Relaxed structures: amorphous Zn72W15Si13 oxide

A learned potential made each cell by melting and quenching, and DFT then relaxed it at 0 K.

A cell of the glass, with its volume free (O57Si5W6Zn29), relaxed in r2SCAN+rVV10:
97
Lattice="10.5712 0 0 0 10.5712 0 0 0 10.5712" pbc="T T T"
Zn 7.193 3.713 0.062
O 5.668 2.446 0.379
O 1.671 0.53 0.593
Si 2.948 7.705 0.6
O 8.67 1.372 0.772
O 9.047 3.974 0.793
Zn 5.285 6.027 0.958
Si 6.912 8.626 0.995
O 5.864 9.871 0.999
Zn 9.635 10.255 1.006
Zn 1.71 2.406 1.166
Zn 1.157 5.262 1.203
O 10.401 6.65 1.372
O 2.682 6.427 1.569
O 3.076 9.025 1.609
O 8.355 8.976 1.621
O 3.438 2.76 1.837
Zn 8.913 5.485 1.936
O 6.338 7.381 1.855
Si 1.879 10.154 1.92
W 5.18 2.861 2.133
O 0.439 9.484 2.22
O 0.181 2.156 2.295
W 8.948 2.393 2.336
O 7.178 3.183 2.371
O 5.11 4.753 2.387
Zn 4.654 9.885 2.717
Zn 9.8 8.032 2.789
O 5.372 1.283 2.989
O 2.632 0.338 3.134
O 1.397 4.592 3.197
O 8.617 6.612 3.382
O 8.506 1.161 3.543
Zn 2.639 5.982 3.472
O 9.442 3.929 3.562
Zn 7.004 7.723 3.735
O 5.981 9.321 4.01
Zn 6.836 0.417 4.083
Zn 5.275 5.399 4.238
Si 0.334 4.14 4.359
O 4.779 3.403 4.548
O 9.008 8.966 4.499
Zn 1.812 1.213 4.622
O 3.888 6.678 4.571
Zn 8.532 5.338 4.913
O 6.753 6.194 5.076
O 0.736 2.767 5.172
O 0.731 10.278 5.337
O 10.548 5.387 5.355
O 6.269 1.524 5.689
O 3.373 1.38 5.979
W 9.779 9.613 5.957
W 4.84 2.65 6.191
O 8.556 3.631 6.229
Zn 3.682 7.294 6.338
O 9.101 0.647 6.603
Zn 6.883 7.364 6.604
O 4.002 9.411 6.562
Zn 10.102 2.45 6.764
Zn 7.052 0.367 7.011
O 7.751 9.044 6.96
O 3.486 3.717 7.072
O 10.342 8.3 7.087
O 5.998 3.928 7.151
Zn 0.363 6.062 7.169
O 2.144 6.824 7.316
Si 7.627 4.187 7.407
W 3.576 0.174 7.615
O 7.757 5.799 7.557
O 5.206 7.111 7.603
O 4.983 1.479 7.808
O 0.951 4.234 7.845
O 1.82 10.271 7.969
Zn 1.558 8.357 8.174
Zn 5.232 5.425 8.532
O 10.353 2.054 8.741
W 2.473 3.701 8.686
O 8.043 3.468 8.819
Zn 8.365 9.294 8.813
O 7.242 0.389 8.949
O 2.678 1.932 8.864
O 9.945 6.088 9.134
Zn 5.266 8.321 9.089
O 4.369 10.051 9.145
Zn 8.624 1.592 9.328
Zn 0.789 0.531 9.408
Zn 8.043 6.355 9.427
O 3.718 4.715 9.492
Zn 10.088 4.072 9.569
O 10.012 9.526 9.761
O 7.14 8.158 9.947
Zn 5.724 0.633 10.146
O 6.466 5.402 10.097
O 1.796 8.041 10.103
Zn 10.463 7.621 10.292
O 1.393 3.858 10.443
O 4.346 7.378 10.465

A cell of the glass, with its volume free (O60Si6W6Zn30), relaxed in r2SCAN+rVV10:
102
Lattice="10.8993 0 0 0 10.8993 0 0 0 10.8993" pbc="T T T"
Si 8.92 5.481 0.162
O 1.231 0.148 0.352
O 0.245 8.667 0.436
W 2.796 5.758 0.521
Zn 5.946 4.42 0.564
Si 5.38 10.149 0.661
O 4.62 5.817 0.777
O 5.675 8.566 0.781
O 3.793 10.502 0.819
O 9.169 4.075 0.888
O 9.339 6.719 1.092
Zn 0.205 3.719 1.261
W 9.664 8.646 1.379
O 1.189 5.36 1.476
O 6.313 0.205 1.582
Zn 5.429 1.972 1.792
O 2.814 7.37 1.79
O 9.524 10.369 2.023
Zn 2.297 10.815 1.98
Zn 5.304 7.344 2.139
Zn 8.391 3.071 2.257
O 6.508 3.557 2.258
O 7.792 8.299 2.662
Zn 0.597 6.468 2.904
Zn 7.668 10.651 2.895
O 4.017 1.559 3.007
O 10.485 8.065 2.99
O 10.466 3.265 3.084
O 1.393 1.298 3.163
Si 2.881 8.206 3.218
O 1.883 9.474 3.287
O 8.353 1.563 3.402
O 2.887 3.958 3.394
O 4.402 8.717 3.432
Zn 10.319 1.037 3.457
O 5.328 6.122 3.526
Zn 6.405 4.655 3.85
W 2.711 2.282 4.031
Zn 3.63 5.591 4.124
O 8.109 5.921 4.208
O 2.352 7.054 4.278
W 7.878 7.727 4.407
Si 10.82 3.912 4.538
O 0.217 5.498 4.504
Zn 0.265 9.333 4.463
O 7.2 9.892 4.63
Zn 5.342 9.312 5.019
O 10.201 10.873 5.042
Zn 8.13 2.351 5.11
O 1.153 3.1 5.254
O 9.303 8.153 5.33
O 6.825 3.805 5.516
O 3.378 1.807 5.615
O 9.589 3.632 5.565
O 6.517 7.665 5.651
O 4.073 4.675 5.837
Zn 0.971 6.707 5.92
Zn 8.506 10.623 5.94
Zn 8.358 5.045 6.03
O 0.955 8.637 6.198
O 4.256 9.855 6.463
O 8.058 1.472 6.831
Zn 4.202 0.72 6.975
Zn 2.738 8.855 7.006
Zn 6.096 3.136 7.116
Zn 0.557 3.495 7.204
O 2.9 6.803 7.169
O 0.198 5.458 7.312
Zn 7.355 8.094 7.43
Zn 10.481 9.257 7.41
W 3.595 5.178 7.453
O 8.586 6.263 7.501
O 8.529 9.57 7.605
O 2.407 3.948 7.977
O 5.004 1.976 8.125
Si 8.674 2.225 8.181
O 10.311 2.329 8.209
O 7.778 3.619 8.222
Si 10.05 6.216 8.29
O 5.077 4.819 8.429
O 10.568 7.7 8.635
Zn 7.009 5.463 8.697
O 6.277 7.281 8.699
O 2.312 9.431 8.793
O 10.602 10.677 9.023
O 2.41 1.364 9.103
O 8.153 1.292 9.448
Zn 8.654 10.293 9.431
Zn 6.243 1.447 9.644
Zn 3.726 2.83 9.566
O 9.807 5.43 9.694
Zn 1.203 8.228 9.722
Zn 3.574 10.365 9.718
W 0.758 1.054 9.827
O 5.559 10.524 9.95
O 2.401 6.653 9.95
Zn 6.859 7.826 10.372
O 0.231 2.494 10.724
O 7.322 5.641 10.696
O 5.287 2.68 10.823
O 2.814 4.083 10.791
O 8.413 8.963 10.824

A cell of the glass, with its volume free (O57Si5W6Zn29), relaxed in r2SCAN+rVV10:
97
Lattice="10.6004 0 0 0 10.6004 0 0 0 10.6004" pbc="T T T"
Si 5.878 6.969 0.003
Zn 3.789 9.442 0.138
O 10.017 1.114 0.259
O 4.74 5.938 0.564
O 9.455 6.205 0.613
Zn 0.692 7.151 0.566
O 5.138 0.185 0.789
O 0.464 9.033 1.052
O 6.811 7.563 1.229
Zn 7.879 9.23 1.445
O 6.912 1.697 1.593
O 4.058 3.588 1.707
Zn 1.199 4.088 1.833
O 7.234 4.583 1.764
O 1.644 5.993 1.799
Zn 3.507 6.688 1.786
O 3.426 8.543 1.757
Zn 8.952 1.522 1.917
W 8.833 5.293 2.027
O 9.903 3.798 2.275
Si 0.26 9.512 2.603
Zn 5.674 0.457 2.675
O 9.31 10.106 2.666
O 1.325 0.081 3.024
Zn 6.698 7.4 3.125
Zn 6.922 3.101 3.168
O 6.943 9.577 3.197
O 8.639 6.534 3.276
Zn 3.103 9.627 3.269
O 2.053 3.099 3.405
W 3.76 3.781 3.426
O 3.776 5.599 3.575
O 0.341 8.265 3.585
Zn 1.693 6.817 3.651
O 8.205 1.554 3.779
O 4.245 0.418 3.884
O 5.209 2.965 4.082
Zn 1.229 1.251 4.578
O 7.753 4.18 4.648
O 2.897 8.126 4.56
W 8.216 10.255 4.573
O 0.513 5.78 4.721
O 6.084 6.853 4.737
Zn 9.123 2.728 5.077
Zn 4.304 7.031 5.207
Zn 10.23 7.392 5.231
O 8.596 8.529 5.163
O 9.748 0.206 5.33
O 0.298 2.609 5.555
Zn 1.087 4.294 5.618
O 6.913 0.132 5.743
Zn 4.829 0.386 5.655
O 3.25 3.952 5.671
Zn 7.401 7.252 6.035
Zn 2.303 9.104 6.111
Si 7.415 4.319 6.247
O 1.709 0.347 6.272
O 5.841 4.545 6.734
O 5.149 2.034 6.825
O 8.006 2.922 6.84
O 0.87 7.86 6.81
O 8.185 5.623 6.883
O 3.952 9.953 6.994
Zn 10.574 0.552 7.147
O 4.071 7.094 7.144
W 4.125 3.474 7.179
Zn 7.115 1.342 7.396
O 1.339 4.795 7.604
O 6.737 8.157 7.561
Zn 5.649 6.184 7.916
Zn 2.737 0.551 8.012
O 2.805 2.589 8.047
Zn 2.547 6.373 7.994
Zn 5.02 8.844 8.019
O 8.805 0.366 8.166
Si 0.366 8.147 8.346
O 0.313 2.026 8.499
O 4.031 4.821 8.514
O 9.435 7.663 8.615
Zn 8.026 9.038 8.595
O 0.468 9.732 8.63
O 6.021 0.398 8.82
W 0.81 3.661 8.934
Zn 8.632 5.893 8.879
O 9.861 4.408 9.317
O 1.374 7.252 9.314
O 6.778 6.139 9.522
Si 8.847 0.787 9.766
O 2.758 0.153 9.864
O 7.801 2.049 9.854
O 5.056 2.742 9.901
O 5.083 8.198 9.868
W 6.059 1.374 10.348
Zn 3.953 4.274 10.448
O 8.044 10.049 10.359
Zn 0.985 10.489 10.415
O 1.804 3.809 10.484

A cell of the glass, with its volume free (O57Si5W6Zn29), relaxed in r2SCAN+rVV10:
97
Lattice="10.5257 0 0 0 10.5257 0 0 0 10.5257" pbc="T T T"
Zn 5.585 0.669 0.058
O 1.802 3.359 0.295
O 3.744 1.132 0.47
O 9.091 7.564 0.485
O 2.36 5.86 0.663
O 8.97 0.113 0.844
Si 8.364 1.62 0.781
Si 5.922 4.824 0.77
Zn 2.567 10.122 0.834
O 0.993 8.883 0.888
Zn 5.542 8.348 0.969
O 5.954 6.431 1.051
O 3.623 8.459 1.333
O 6.816 1.626 1.369
Zn 3.508 2.803 1.421
O 7.45 4.462 1.357
Zn 7.876 6.4 1.516
O 9.393 2.402 1.842
O 4.816 4.154 1.751
W 10.338 8.01 1.843
Zn 0.696 3.366 2.032
O 1.461 0.875 2.191
Zn 2.872 6.977 2.374
O 6.976 8.671 2.394
Zn 10.046 0.605 2.53
O 0.913 6.868 2.74
Zn 8.438 3.799 2.932
O 9.942 9.257 3.027
O 2.378 3.086 3.062
O 10.226 4.634 3.143
O 8.878 6.934 3.108
Zn 6.086 1.774 3.176
O 4.254 0.972 3.334
Zn 5.104 5.02 3.493
W 2.514 1 3.755
O 3.56 6.122 3.939
O 6.497 6.235 4.037
W 6.99 7.95 4.04
O 2.206 9.809 4.192
O 5.531 3.319 4.301
O 7.202 0.699 4.41
Zn 2.524 4.441 4.436
O 9.895 0.803 4.509
W 10.189 6.035 4.472
O 5.365 8.682 4.583
O 8.319 3.033 4.695
Zn 0.349 9.585 4.932
Si 8.512 1.446 5.082
O 0.061 7.678 5.079
O 1.993 1.741 5.291
O 8.08 8.53 5.343
Zn 3.951 7.405 5.376
O 1.048 5.202 5.453
O 8.794 5.626 5.453
Zn 5.783 10.391 5.475
Si 4.993 3.074 5.826
O 3.568 3.895 6.022
O 4.851 1.462 6.05
Zn 7.842 4.155 6.291
O 2.536 7.753 6.621
O 8.557 1.404 6.706
O 5.375 7.092 6.741
O 0.871 9.92 6.834
Zn 2.087 2.771 6.922
O 5.974 3.771 6.931
Zn 9.054 8.302 7.061
Zn 1.359 6.222 7.249
O 6.366 9.62 7.202
O 10.179 6.935 7.65
Zn 10.198 0.695 7.764
Zn 4.518 0.955 7.934
W 2.154 9.135 7.924
O 3.947 9.599 7.86
Zn 7.503 0.463 8.075
O 8.39 4.361 8.141
W 5.873 8.069 8.139
O 0.65 2.286 8.165
O 3.434 2.485 8.332
Zn 4.203 4.279 8.408
O 9.021 9.788 8.395
O 7.477 7.345 8.524
O 2.329 5.049 8.643
Zn 6.929 3.234 8.831
O 6.11 1.463 8.881
Zn 9.097 6.038 8.867
Zn 9.848 3.382 8.977
O 1.705 7.848 9.069
O 4.709 7.335 9.306
O 1.885 10.425 9.283
Zn 2.142 1.801 9.591
O 8.492 2.235 9.828
O 5.629 4.392 9.767
O 10.511 4.995 9.994
O 6.316 9.376 10.036
Si 1.604 4.882 10.131
Zn 8.328 9.246 10.148
Zn 3.109 7.36 10.264

A cell of the glass, with its volume free (O59Si6W6Zn29), relaxed in r2SCAN+rVV10:
100
Lattice="10.623 0 0 0 10.623 0 0 0 10.623" pbc="T T T"
W 6.072 1.895 0.008
O 9.818 7.31 0.107
Zn 1.806 6.084 0.174
Zn 5.088 6.391 0.24
O 1.345 4.074 0.336
O 7.957 1.458 0.386
O 9.917 10.163 0.384
Zn 2.75 9.432 0.481
O 6.883 5.78 0.723
Zn 8.13 7.317 0.849
Zn 3.267 3.765 0.888
O 3.546 5.614 1.041
O 5.688 10.474 0.977
O 1.853 7.781 1.072
Si 9.215 0.767 1.16
Zn 0.096 8.559 1.292
Zn 1.725 1.411 1.445
O 4.625 8.159 1.467
Zn 10.371 3.797 1.562
O 10.388 1.778 1.72
O 5.976 2.509 1.797
Si 5.776 9.182 1.969
O 7.233 8.462 2.096
O 1.942 10.229 2.217
O 2.776 2.697 2.445
Zn 7.254 4.872 2.356
Zn 3.143 7.079 2.489
O 8.562 0.249 2.62
O 8.964 5.966 2.701
O 8.301 3.366 2.984
Zn 7.311 1.709 3.055
Zn 4.553 2.598 3.207
O 10.287 8.238 3.276
O 0.156 4.039 3.434
O 5.767 4.96 3.503
O 5.698 9.629 3.591
Si 2.254 9.987 3.783
Zn 10.04 0.522 3.885
Zn 2.083 3.845 3.921
O 3.001 5.669 3.871
Zn 7.768 9.117 3.867
W 9.654 6.801 4.136
O 2.617 8.447 4.05
O 3.53 0.34 4.211
Si 9.416 3.507 4.172
O 5.882 1.535 4.312
Si 5.088 0.169 4.59
O 1.042 0.007 4.678
O 3.97 3.504 4.844
O 9.472 2.089 4.943
O 8.256 7.495 4.946
W 4.763 5.278 4.95
O 4.888 7.086 5.007
O 9.023 4.711 5.226
O 8.485 10.312 5.203
O 0.428 6.38 5.33
Zn 2.33 6.989 5.325
O 1.405 3.091 5.732
O 5.304 10.372 6.133
Zn 1.375 1.199 6.235
Zn 0.349 4.639 6.251
O 5.94 4.76 6.308
Zn 4.744 8.485 6.285
O 3.229 5.464 6.453
W 8.646 0.709 6.705
Zn 3.046 3.48 6.688
Zn 7.852 4.209 6.735
O 7.542 2.206 6.918
O 6.487 7.979 6.941
O 2.962 8.204 7.038
O 10.349 0.762 7.27
Zn 5.692 1.349 7.271
O 2.641 0.293 7.5
O 4.432 2.688 7.755
O 9.925 4.23 7.813
O 9.212 7.816 7.779
O 7.925 10.295 7.884
Si 2.587 9.4 8.12
Zn 5.257 4.388 8.247
Zn 3.065 6.342 8.184
W 7.545 7.43 8.2
O 7.574 5.598 8.27
O 1.925 3.253 8.511
O 1.101 9.111 8.725
O 1.283 5.94 8.902
Zn 3.126 1.683 9.019
O 4.792 6.075 8.971
Zn 0.072 7.466 9.028
O 5.855 0.728 9.179
W 0.32 3.717 9.27
O 3.703 9.164 9.322
Zn 0.378 0.186 9.43
O 10.381 2.065 9.53
O 6.563 3.333 9.63
Zn 5.537 9.538 9.748
O 6.943 8.169 9.758
Zn 7.842 4.724 10.046
O 2.122 0.62 10.344
O 9.599 4.413 10.526
O 4.282 2.384 10.561

A cell of the glass, with its volume free (O57Si5W6Zn29), relaxed in r2SCAN+rVV10:
97
Lattice="10.509 0 0 0 10.509 0 0 0 10.509" pbc="T T T"
O 1.565 1.334 0.038
O 3.999 10.233 0.11
Zn 8.067 6.999 0.159
O 8.927 0.514 0.758
W 2.321 10.386 0.818
O 6.454 10 1.096
O 8.463 5.291 1.199
Zn 0.101 8.372 1.163
O 10.08 3.105 1.25
O 5.647 3.16 1.275
O 2.78 3.967 1.25
Zn 2.037 5.889 1.349
O 8.54 8.38 1.521
Si 8.005 9.951 1.549
Zn 1.605 2.598 1.799
O 5.786 6.866 1.808
Zn 4.882 0.08 2.129
O 1.01 9.893 2.137
O 3.033 0.919 2.299
O 0.616 6.811 2.258
O 3.663 8.809 2.371
Zn 9.442 1.564 2.487
Zn 4.249 4.163 2.522
O 3.568 6.003 2.839
Zn 6.422 2.437 2.901
Zn 7.574 7.293 2.931
Zn 8.339 4.575 3.079
W 4.587 7.509 3.127
O 8.322 10.392 3.092
O 0.648 2.005 3.359
O 8.177 2.704 3.602
O 5.619 0.861 3.726
O 6.16 8.44 3.681
Si 0.16 6.55 3.808
Zn 1.739 0.448 3.886
O 10.049 5.035 3.978
O 5.212 3.609 4.066
O 7.147 5.764 4.098
O 9.315 7.505 4.147
Zn 9.451 9.467 4.406
Zn 6.655 10.038 4.624
Zn 0.238 3.336 4.687
O 1.287 6.844 4.877
O 4.129 7.529 4.96
Zn 4.695 2.037 5.077
O 0.589 9.992 5.204
O 3.045 1.115 5.307
Zn 7.987 1.915 5.496
Zn 6.059 4.717 5.471
O 1.837 4.034 5.56
Zn 8.339 6.308 5.564
O 8.232 10.425 5.673
Zn 1.465 8.373 5.882
O 9.749 2.478 6.125
O 5.931 9.143 6.418
O 6.247 1.942 6.531
O 3.067 9.277 6.505
O 4.364 4.164 6.574
Zn 10.336 0.614 6.688
O 7.706 4.78 6.67
Si 2.943 0.39 6.757
O 5.704 6.478 6.85
W 4.663 7.953 6.754
W 2.723 4.695 6.927
O 8.736 7.626 7.119
O 3.003 6.465 7.189
Zn 9.343 3.933 7.343
O 1.615 0.844 7.542
O 0.252 5.448 7.464
Zn 7.908 9.684 7.454
O 4.195 0.807 7.673
O 0.957 7.994 7.858
Si 5.681 1.352 7.955
W 10.026 6.957 8.221
O 9.382 0.103 8.259
Zn 6.848 5.744 8.298
O 2.432 3.763 8.498
O 4.337 8.314 8.536
O 6.608 0.177 8.613
Zn 1.226 2.176 8.827
O 10.01 3.047 9.03
O 8.718 5.522 9.08
Zn 2.533 7.731 9.107
O 5.434 2.402 9.178
Zn 8.707 1.317 9.517
O 6.613 7.528 9.569
O 5.628 4.828 9.739
Zn 5.701 9.381 9.812
O 9.851 7.649 9.897
Zn 3.493 4.425 9.987
O 7.776 3.092 10.123
Si 6.183 3.357 10.262
O 3.231 6.355 10.327
O 0.539 5.232 10.407
W 9.566 4.279 10.503
Zn 5.126 6.69 10.495
O 1.715 8.87 10.458
